Relaxed structures from a DFT study of these cases:
- C in place of one Si atom in the top plane of the Si-terminated NiSi2(111) surface
- C in place of one Si atom 1.4 Å below the Si-terminated NiSi2(111) surface
- C in place of one Si atom 3.0 Å below the Si-terminated NiSi2(111) surface
- C in place of one Si atom 4.6 Å below the Si-terminated NiSi2(111) surface

They can include metastable forms, forms that only their symmetry keeps from distorting, and reference structures, such as a clean host or a free molecule. Many lattices were held, and may come from another functional. Learned potentials proposed many of the starting structures, and made any amorphous part.

A slab (1 C, 16 Ni and 31 Si atoms), relaxed in rev-vdW-DF2 with the first 16 atoms held:
48
Lattice="7.6835 0 0 -3.8417 6.6541 0 0 0 24.5" pbc="T T F"
Si 0 2.218 5.5
Si 3.842 2.218 5.5
Si -1.921 5.545 5.5
Si 1.921 5.545 5.5
Ni 1.921 1.109 6.284
Ni 5.763 1.109 6.284
Ni 0 4.436 6.284
Ni 3.842 4.436 6.284
Si 0 0 7.068
Si 3.842 0 7.068
Si -1.921 3.327 7.068
Si 1.921 3.327 7.068
Si 1.921 1.109 8.637
Si 5.763 1.109 8.637
Si 0 4.436 8.637
Si 3.842 4.436 8.637
Ni 0 0.001 9.423
Ni 1.923 3.324 9.427
Ni 5.76 3.324 9.427
Ni 0 6.653 9.411
Si 0 2.22 10.232
Si 3.842 2.213 10.236
Si -1.919 5.544 10.225
Si 1.919 5.544 10.226
Si 0 0.02 11.782
Si 3.842 0.009 11.763
Si -1.925 3.341 11.79
Si 1.925 3.34 11.79
Ni 0 2.247 12.582
Ni 3.842 2.223 12.595
Ni -1.919 5.569 12.57
Ni 1.919 5.568 12.57
Si 3.842 4.451 13.348
Si 1.921 1.11 13.36
Si 5.763 1.11 13.36
Si 0 4.485 13.362
Si 0.001 2.252 14.909
Si 3.843 2.028 14.987
Si -1.98 5.447 14.972
Si 1.981 5.447 14.972
Ni 3.842 4.208 15.593
Ni 1.791 0.981 15.705
Ni 5.895 0.981 15.705
Ni 0 4.404 15.667
C 0.001 0.579 16.041
Si 1.919 3.285 16.43
Si 5.765 3.285 16.43
Si 0.001 6.607 16.44

A slab (1 C, 16 Ni and 31 Si atoms), relaxed in rev-vdW-DF2 with the first 16 atoms held:
48
Lattice="7.6835 0 0 -3.8417 6.6541 0 0 0 24.5" pbc="T T F"
Si 0 2.218 5.5
Si 3.842 2.218 5.5
Si -1.921 5.545 5.5
Si 1.921 5.545 5.5
Ni 1.921 1.109 6.284
Ni 5.763 1.109 6.284
Ni 0 4.436 6.284
Ni 3.842 4.436 6.284
Si 0 0 7.068
Si 3.842 0 7.068
Si -1.921 3.327 7.068
Si 1.921 3.327 7.068
Si 1.921 1.109 8.637
Si 5.763 1.109 8.637
Si 0 4.436 8.637
Si 3.842 4.436 8.637
Ni 7.677 0 9.423
Ni -1.916 3.33 9.428
Ni 1.925 3.323 9.416
Ni -0.007 6.649 9.417
Si 0.005 2.219 10.231
Si 3.848 2.213 10.222
Si -1.929 5.546 10.243
Si 1.916 5.539 10.223
Si 0.008 0.008 11.792
Si 1.936 3.335 11.778
Si -1.909 3.35 11.799
Si 0 6.642 11.778
Ni 0.022 2.243 12.575
Ni 3.863 2.219 12.554
Ni 1.93 5.549 12.564
Ni -1.933 5.567 12.604
Si 5.797 1.099 13.313
Si 1.95 1.129 13.352
Si 3.827 4.425 13.377
Si -0.032 4.468 13.374
Si 3.996 2.038 14.92
Si 0.039 2.22 14.947
Si 1.826 5.378 14.965
Si -2.314 5.664 15.077
Ni 6.006 0.879 15.61
C 0.235 0.339 15.708
Ni 2.013 1.217 15.697
Ni 3.697 4.14 15.654
Ni -0.267 4.452 15.678
Si 5.669 3.166 16.424
Si 0.072 6.646 16.418
Si 1.715 3.393 16.519

A slab (1 C, 16 Ni and 31 Si atoms), relaxed in rev-vdW-DF2 with the first 16 atoms held:
48
Lattice="7.6835 0 0 -3.8417 6.6541 0 0 0 24.5" pbc="T T F"
Si 0 2.218 5.5
Si 3.842 2.218 5.5
Si -1.921 5.545 5.5
Si 1.921 5.545 5.5
Ni 1.921 1.109 6.284
Ni 5.763 1.109 6.284
Ni 0 4.436 6.284
Ni 3.842 4.436 6.284
Si 0 0 7.068
Si 3.842 0 7.068
Si -1.921 3.327 7.068
Si 1.921 3.327 7.068
Si 1.921 1.109 8.637
Si 5.763 1.109 8.637
Si 0 4.436 8.637
Si 3.842 4.436 8.637
Ni 3.846 0.001 9.408
Ni -1.921 3.331 9.418
Ni 1.917 3.329 9.435
Ni 3.836 6.65 9.425
Si -0.004 2.213 10.233
Si 3.846 2.216 10.22
Si 1.918 5.545 10.239
Si -1.915 5.554 10.219
Si 3.881 0.006 11.77
Si -1.899 3.338 11.783
Si 1.923 3.316 11.803
Si -3.836 6.65 11.798
Ni -1.864 5.585 12.547
Ni -0.005 2.199 12.572
Ni 3.879 2.214 12.551
Ni 1.932 5.53 12.592
Si 3.908 4.448 13.316
Si 5.758 1.086 13.368
Si 1.943 1.151 13.376
Si 0.011 4.405 13.354
Si -1.882 5.673 14.944
Si -0.174 2.173 15.003
Si 3.719 2.346 14.953
Si 1.937 5.407 15.013
Ni 5.565 1.018 15.635
Ni 1.811 1.218 15.638
Ni -0.132 4.374 15.616
Ni 3.938 4.535 15.571
C 0.551 6.069 16.116
Si 7.658 0.019 16.43
Si 5.659 3.231 16.458
Si 3.623 0.774 17.055

A slab (1 C, 16 Ni and 31 Si atoms), relaxed in rev-vdW-DF2 with the first 16 atoms held:
48
Lattice="7.6835 0 0 -3.8417 6.6541 0 0 0 24.5" pbc="T T F"
Si 0 2.218 5.5
Si 3.842 2.218 5.5
Si -1.921 5.545 5.5
Si 1.921 5.545 5.5
Ni 1.921 1.109 6.284
Ni 5.763 1.109 6.284
Ni 0 4.436 6.284
Ni 3.842 4.436 6.284
Si 0 0 7.068
Si 3.842 0 7.068
Si -1.921 3.327 7.068
Si 1.921 3.327 7.068
Si 1.921 1.109 8.637
Si 5.763 1.109 8.637
Si 0 4.436 8.637
Si 3.842 4.436 8.637
Ni 0.004 0.004 9.403
Ni 1.919 3.322 9.403
Ni 0.003 6.652 9.392
Ni 5.749 3.335 9.461
Si -0.006 2.221 10.238
Si 3.827 2.202 10.248
Si 1.927 5.542 10.208
Si -1.914 5.566 10.248
Si 0 0.016 11.787
Si 1.907 3.318 11.787
Si 0.04 6.631 11.768
Si 5.731 3.345 11.871
Ni -0.029 2.234 12.549
Ni 1.957 5.523 12.495
Ni 3.805 2.161 12.569
Ni -1.891 5.605 12.569
Si 3.839 4.437 13.336
Si 5.742 1.019 13.422
Si 0.067 4.497 13.422
Si 1.861 1.143 13.479
Si -0.09 2.268 14.9
Si 3.749 2.187 14.951
Si -1.941 5.64 14.951
Ni 3.991 4.349 15.583
Ni 5.689 1.143 15.699
Ni -0.068 4.48 15.699
Ni 1.786 1.186 15.867
Si 3.779 0.035 16.375
Si -1.871 3.296 16.458
Si 1.886 3.536 16.568
Si 3.644 6.579 16.569
C 2.913 4.973 17.003

A slab (1 C, 16 Ni and 31 Si atoms), relaxed in rev-vdW-DF2 with the first 16 atoms held:
48
Lattice="7.6835 0 0 -3.8417 6.6541 0 0 0 24.5" pbc="T T F"
Si 0 2.218 5.5
Si 3.842 2.218 5.5
Si -1.921 5.545 5.5
Si 1.921 5.545 5.5
Ni 1.921 1.109 6.284
Ni 5.763 1.109 6.284
Ni 0 4.436 6.284
Ni 3.842 4.436 6.284
Si 0 0 7.068
Si 3.842 0 7.068
Si -1.921 3.327 7.068
Si 1.921 3.327 7.068
Si 1.921 1.109 8.637
Si 5.763 1.109 8.637
Si 0 4.436 8.637
Si 3.842 4.436 8.637
Ni 0.009 0.021 9.419
Ni 3.836 0.005 9.387
Ni 1.913 3.303 9.434
Ni 5.754 3.321 9.433
Si -1.918 5.544 10.234
Si 1.934 5.535 10.178
Si -0.014 2.241 10.303
Si 3.837 2.202 10.265
Si 0.049 6.613 11.72
Si 0.083 0.089 11.787
Si 1.944 3.313 11.826
Si 5.738 3.342 11.83
Ni 2.116 5.542 12.435
Ni 3.862 2.124 12.611
Ni -1.867 5.589 12.573
Ni -0.011 2.344 12.692
Si 5.739 0.986 13.397
Si 1.877 1.14 13.436
Si 3.878 4.361 13.406
Si -0.005 4.577 13.627
C 1.409 5.703 14.271
Si -2.045 5.443 14.922
Si 3.701 2.007 15.032
Si -0.21 1.981 15.081
Ni 5.518 0.601 15.623
Ni 1.761 0.92 15.698
Ni 3.967 4.165 15.735
Ni -0.471 4.122 15.934
Si 1.785 4.829 15.877
Si 3.759 6.422 16.466
Si 5.557 2.703 16.611
Si -0.284 6.408 16.594

A slab (1 C, 16 Ni and 31 Si atoms), relaxed in rev-vdW-DF2 with the first 16 atoms held:
48
Lattice="7.6835 0 0 -3.8417 6.6541 0 0 0 24.5" pbc="T T F"
Si 0 2.218 5.5
Si 3.842 2.218 5.5
Si -1.921 5.545 5.5
Si 1.921 5.545 5.5
Ni 1.921 1.109 6.284
Ni 5.763 1.109 6.284
Ni 0 4.436 6.284
Ni 3.842 4.436 6.284
Si 0 0 7.068
Si 3.842 0 7.068
Si -1.921 3.327 7.068
Si 1.921 3.327 7.068
Si 1.921 1.109 8.637
Si 5.763 1.109 8.637
Si 0 4.436 8.637
Si 3.842 4.436 8.637
Ni 0.003 0.038 9.417
Ni 1.93 3.314 9.393
Ni 5.759 3.304 9.433
Ni -0.014 6.65 9.409
Si -1.932 5.528 10.219
Si 1.917 5.548 10.167
Si 3.834 2.194 10.259
Si 0.016 2.271 10.307
Si 0.044 0.109 11.778
Si -1.886 3.329 11.846
Si 1.928 3.401 11.776
Si -0.019 6.546 11.816
Ni 2.028 5.643 12.431
Ni -2.003 5.511 12.51
Ni 3.802 2.181 12.553
Ni 0.103 2.338 12.69
Si 1.932 0.978 13.346
Si 5.758 1.119 13.278
Si 3.803 4.395 13.303
C 0.687 3.526 14.347
Si 1.612 5.169 14.668
Si 3.698 2.009 14.911
Si -2.073 5.339 14.869
Si -0.188 1.958 15.009
Ni 5.568 0.838 15.585
Ni 3.649 4.255 15.607
Ni 1.76 0.863 15.67
Ni -0.353 4.236 15.878
Si 1.736 3.125 16.139
Si 5.485 3.083 16.429
Si -0.165 6.438 16.375
Si 3.7 6.408 16.354

A slab (1 C, 16 Ni and 31 Si atoms), relaxed in rev-vdW-DF2 with the first 16 atoms held:
48
Lattice="7.6835 0 0 -3.8417 6.6541 0 0 0 24.5" pbc="T T F"
Si 0 2.218 5.5
Si 3.842 2.218 5.5
Si -1.921 5.545 5.5
Si 1.921 5.545 5.5
Ni 1.921 1.109 6.284
Ni 5.763 1.109 6.284
Ni 0 4.436 6.284
Ni 3.842 4.436 6.284
Si 0 0 7.068
Si 3.842 0 7.068
Si -1.921 3.327 7.068
Si 1.921 3.327 7.068
Si 1.921 1.109 8.637
Si 5.763 1.109 8.637
Si 0 4.436 8.637
Si 3.842 4.436 8.637
Ni 3.858 0 9.415
Ni -1.905 3.324 9.397
Ni 3.818 6.65 9.394
Ni 1.94 3.328 9.465
Si 0.007 2.211 10.198
Si 3.884 2.211 10.247
Si -1.927 5.553 10.185
Si 1.904 5.529 10.277
Si 3.746 6.617 11.747
Si -1.892 3.383 11.783
Si -0.021 6.597 11.806
Si 1.9 3.281 11.88
Ni -0.059 2.151 12.499
Ni -2.022 5.605 12.458
Ni 3.863 2.223 12.558
Ni 1.828 5.443 12.658
Si 1.982 1.064 13.295
Si 5.764 1.08 13.321
Si 3.913 4.443 13.345
C 0.66 3.829 13.376
Si 0.283 2.351 14.8
Si -1.704 5.611 14.785
Si 4.066 2.32 14.938
Si 2.251 5.743 14.964
Ni 0.323 4.587 15.21
Ni 2.146 1.182 15.597
Ni 6.057 1.297 15.612
Ni 4.086 4.532 15.667
Si 4.084 0.067 16.254
Si 2.141 3.413 16.315
Si -1.591 3.508 16.253
Si 0.266 0.097 16.359

A slab (1 C, 16 Ni and 31 Si atoms), relaxed in rev-vdW-DF2 with the first 16 atoms held:
48
Lattice="7.6835 0 0 -3.8417 6.6541 0 0 0 24.5" pbc="T T F"
Si 0 2.218 5.5
Si 3.842 2.218 5.5
Si -1.921 5.545 5.5
Si 1.921 5.545 5.5
Ni 1.921 1.109 6.284
Ni 5.763 1.109 6.284
Ni 0 4.436 6.284
Ni 3.842 4.436 6.284
Si 0 0 7.068
Si 3.842 0 7.068
Si -1.921 3.327 7.068
Si 1.921 3.327 7.068
Si 1.921 1.109 8.637
Si 5.763 1.109 8.637
Si 0 4.436 8.637
Si 3.842 4.436 8.637
Ni 3.868 0.025 9.389
Ni -1.9 3.346 9.406
Ni 1.878 3.27 9.398
Ni 3.836 6.609 9.439
Si 1.92 5.504 10.135
Si 3.873 2.252 10.183
Si -0.076 2.131 10.291
Si -1.905 5.61 10.252
C 7.142 0.756 11.551
Si 3.987 0.114 11.732
Si 2.137 3.474 11.723
Si -1.753 3.503 11.757
Ni 2.219 5.727 12.414
Ni 4.034 2.342 12.516
Ni 0.289 2.441 12.574
Ni -1.655 5.643 12.579
Si 6.024 1.267 13.077
Si 2.104 1.207 13.297
Si 0.286 4.617 13.289
Si 4.074 4.6 13.262
Si 3.996 2.385 14.845
Si 2.139 5.713 14.806
Si 0.206 2.382 14.888
Si -1.733 5.705 14.898
Ni 5.953 1.272 15.461
Ni 2.109 1.269 15.648
Ni 0.22 4.611 15.593
Ni 4.027 4.593 15.607
Si 0.167 0.166 16.317
Si 4.067 0.18 16.284
Si -1.72 3.467 16.281
Si 2.123 3.492 16.338

A slab (1 C, 16 Ni and 31 Si atoms), relaxed in rev-vdW-DF2 with the first 16 atoms held:
48
Lattice="7.6835 0 0 -3.8417 6.6541 0 0 0 24.5" pbc="T T F"
Si 0 2.218 5.5
Si 3.842 2.218 5.5
Si -1.921 5.545 5.5
Si 1.921 5.545 5.5
Ni 1.921 1.109 6.284
Ni 5.763 1.109 6.284
Ni 0 4.436 6.284
Ni 3.842 4.436 6.284
Si 0 0 7.068
Si 3.842 0 7.068
Si -1.921 3.327 7.068
Si 1.921 3.327 7.068
Si 1.921 1.109 8.637
Si 5.763 1.109 8.637
Si 0 4.436 8.637
Si 3.842 4.436 8.637
Ni 7.678 0.006 9.353
Ni -1.912 3.338 9.412
Ni 1.927 3.316 9.37
Ni -0.009 6.637 9.412
Si 3.862 2.206 10.213
Si 1.961 5.557 10.223
Si 0.004 2.163 10.273
Si -1.99 5.589 10.272
Si 1.938 3.307 11.683
Si 3.821 0.029 11.786
Si -1.913 3.384 11.779
Ni 3.852 2.27 12.529
Ni 1.79 5.439 12.531
Ni 0.036 2.467 12.583
Ni -2.017 5.679 12.595
C 3.736 6.104 12.849
Si 6.382 0.794 13.305
Si 1.896 1.206 13.313
Si 3.824 4.351 13.438
Si -0.122 4.558 13.42
Si 3.842 2.135 14.89
Si 0.017 2.236 14.943
Si 1.853 5.45 14.984
Si -1.933 5.504 15.017
Ni 5.775 1.045 15.583
Ni 1.905 1.079 15.677
Ni 3.809 4.352 15.722
Ni -0.039 4.397 15.786
Si 3.827 6.61 16.346
Si 5.727 3.233 16.387
Si 1.912 3.265 16.433
Si -0.002 6.651 16.385
